Relaxed structures: Y3ScO6

In Y3ScO6, one Sc atom in 4 (site 1 of 2) was replaced by Na, Sb or Au. All runs used one cell of 40 atoms, in which the atoms and the lattice relaxed.

Na substituting for Sc (site 1 of 2) in Y3ScO6 (R-3), 1 in 4, spin-polarized, relaxed in r2SCAN:
{"group": "R-3", "cell": {"a": 9.47, "c": 22.025}, "sites": [["Na", "3a", 0, 0, 0], ["O", "18f", 0.0259, 0.8191, 0.798], ["O", "18f", 0.0264, 0.8166, 0.2986], ["O", "18f", 0.0271, 0.8434, 0.5602], ["O", "18f", 0.0291, 0.8368, 0.0678], ["Sc", "3b", 0, 0, 0.5], ["Sc", "6c", 0, 0, 0.2503], ["Y", "18f", 0.0409, 0.7766, 0.8969], ["Y", "18f", 0.0427, 0.775, 0.3973]]}

Na substituting for Sc (site 1 of 2) in Y3ScO6 (R-3), 1 in 4, spin-polarized, relaxed in PBEsol:
{"group": "R-3", "cell": {"a": 9.41, "c": 21.926}, "sites": [["Na", "3a", 0, 0, 0], ["O", "18f", 0.026, 0.8189, 0.7979], ["O", "18f", 0.0264, 0.8161, 0.2984], ["O", "18f", 0.027, 0.8435, 0.5604], ["O", "18f", 0.0292, 0.8367, 0.0682], ["Sc", "3b", 0, 0, 0.5], ["Sc", "6c", 0, 0, 0.2502], ["Y", "18f", 0.0409, 0.7767, 0.8967], ["Y", "18f", 0.0424, 0.7746, 0.3972]]}

Na substituting for Sc (site 1 of 2) in Y3ScO6 (R-3), 1 in 4, spin-polarized, relaxed in r2SCAN+rVV10:
{"group": "R-3", "cell": {"a": 9.45, "c": 21.933}, "sites": [["Na", "3a", 0, 0, 0], ["O", "18f", 0.0257, 0.8189, 0.7981], ["O", "18f", 0.0261, 0.8166, 0.2986], ["O", "18f", 0.0273, 0.8433, 0.5602], ["O", "18f", 0.0292, 0.8369, 0.0674], ["Sc", "3b", 0, 0, 0.5], ["Sc", "6c", 0, 0, 0.2502], ["Y", "18f", 0.0411, 0.7767, 0.8971], ["Y", "18f", 0.0427, 0.7749, 0.3974]]}

Sb substituting for Sc (site 1 of 2) in Y3ScO6 (R-3), 1 in 4, relaxed in r2SCAN:
{"group": "R-3", "cell": {"a": 9.467, "c": 22.257}, "sites": [["O", "18f", 0.0256, 0.842, 0.5598], ["O", "18f", 0.0257, 0.8157, 0.2986], ["O", "18f", 0.0258, 0.8192, 0.7977], ["O", "18f", 0.0289, 0.8379, 0.0673], ["Sb", "3a", 0, 0, 0], ["Sc", "3b", 0, 0, 0.5], ["Sc", "6c", 0, 0, 0.2507], ["Y", "18f", 0.0404, 0.7715, 0.8943], ["Y", "18f", 0.043, 0.7767, 0.3968]]}

Sb substituting for Sc (site 1 of 2) in Y3ScO6 (R-3), 1 in 4, relaxed in PBEsol:
{"group": "R-3", "cell": {"a": 9.412, "c": 22.132}, "sites": [["O", "18f", 0.0258, 0.8421, 0.5599], ["O", "18f", 0.0259, 0.8153, 0.2985], ["O", "18f", 0.0259, 0.8189, 0.7976], ["O", "18f", 0.0291, 0.8377, 0.0676], ["Sb", "3a", 0, 0, 0], ["Sc", "3b", 0, 0, 0.5], ["Sc", "6c", 0, 0, 0.2507], ["Y", "18f", 0.0405, 0.7714, 0.8942], ["Y", "18f", 0.0431, 0.7768, 0.3968]]}

Sb substituting for Sc (site 1 of 2) in Y3ScO6 (R-3), 1 in 4, relaxed in r2SCAN+rVV10:
{"group": "R-3", "cell": {"a": 9.444, "c": 22.19}, "sites": [["O", "18f", 0.0252, 0.8153, 0.2987], ["O", "18f", 0.0253, 0.819, 0.7977], ["O", "18f", 0.0258, 0.8421, 0.5598], ["O", "18f", 0.029, 0.8379, 0.0673], ["Sb", "3a", 0, 0, 0], ["Sc", "3b", 0, 0, 0.5], ["Sc", "6c", 0, 0, 0.2507], ["Y", "18f", 0.0405, 0.7715, 0.8943], ["Y", "18f", 0.043, 0.7766, 0.3969]]}

Sb substituting for Sc (site 1 of 2) in Y3ScO6 (R-3), 1 in 4, relaxed in HSE06:
{"group": "R-3", "cell": {"a": 9.443, "c": 22.245}, "sites": [["O", "18f", 0.0254, 0.842, 0.5599], ["O", "18f", 0.0264, 0.816, 0.2985], ["O", "18f", 0.0265, 0.8194, 0.7977], ["O", "18f", 0.0289, 0.8379, 0.0672], ["Sb", "3a", 0, 0, 0], ["Sc", "3b", 0, 0, 0.5], ["Sc", "6c", 0, 0, 0.2506], ["Y", "18f", 0.0403, 0.7716, 0.8942], ["Y", "18f", 0.0429, 0.7766, 0.3967]]}

Au substituting for Sc (site 1 of 2) in Y3ScO6 (R-3), 1 in 4, spin-polarized, relaxed in r2SCAN:
{"group": "R-3", "cell": {"a": 9.487, "c": 21.892}, "sites": [["Au", "3a", 0, 0, 0], ["O", "18f", 0.0272, 0.8187, 0.7982], ["O", "18f", 0.0273, 0.8178, 0.2985], ["O", "18f", 0.0274, 0.8423, 0.56], ["O", "18f", 0.0285, 0.8387, 0.0644], ["Sc", "3b", 0, 0, 0.5], ["Sc", "6c", 0, 0, 0.2498], ["Y", "18f", 0.0414, 0.7737, 0.897], ["Y", "18f", 0.0433, 0.7765, 0.3976]]}

Au substituting for Sc (site 1 of 2) in Y3ScO6 (R-3), 1 in 4, spin-polarized, relaxed in PBEsol:
{"group": "R-3", "cell": {"a": 9.432, "c": 21.768}, "sites": [["Au", "3a", 0, 0, 0], ["O", "18f", 0.0273, 0.8182, 0.798], ["O", "18f", 0.0276, 0.8424, 0.5601], ["O", "18f", 0.0276, 0.8176, 0.2984], ["O", "18f", 0.0286, 0.8387, 0.0647], ["Sc", "3b", 0, 0, 0.5], ["Sc", "6c", 0, 0, 0.2498], ["Y", "18f", 0.0414, 0.7736, 0.897], ["Y", "18f", 0.0433, 0.7765, 0.3975]]}

Au substituting for Sc (site 1 of 2) in Y3ScO6 (R-3), 1 in 4, spin-polarized, relaxed in r2SCAN+rVV10:
{"group": "R-3", "cell": {"a": 9.467, "c": 21.808}, "sites": [["Au", "3a", 0, 0, 0], ["O", "18f", 0.0269, 0.8186, 0.7983], ["O", "18f", 0.027, 0.8178, 0.2986], ["O", "18f", 0.0276, 0.8422, 0.5599], ["O", "18f", 0.0286, 0.8386, 0.0643], ["Sc", "3b", 0, 0, 0.5], ["Sc", "6c", 0, 0, 0.2498], ["Y", "18f", 0.0415, 0.7738, 0.8972], ["Y", "18f", 0.0434, 0.7765, 0.3977]]}

Au substituting for Sc (site 1 of 2) in Y3ScO6 (R-3), 1 in 4, spin-polarized, relaxed in HSE06:
{"group": "R-3", "cell": {"a": 9.459, "c": 21.883}, "sites": [["Au", "3a", 0, 0, 0], ["O", "18f", 0.0273, 0.8423, 0.5601], ["O", "18f", 0.0277, 0.8187, 0.7981], ["O", "18f", 0.0278, 0.8179, 0.2985], ["O", "18f", 0.0284, 0.8391, 0.0642], ["Sc", "3b", 0, 0, 0.5], ["Sc", "6c", 0, 0, 0.2498], ["Y", "18f", 0.0413, 0.7738, 0.8969], ["Y", "18f", 0.0431, 0.7763, 0.3974]]}
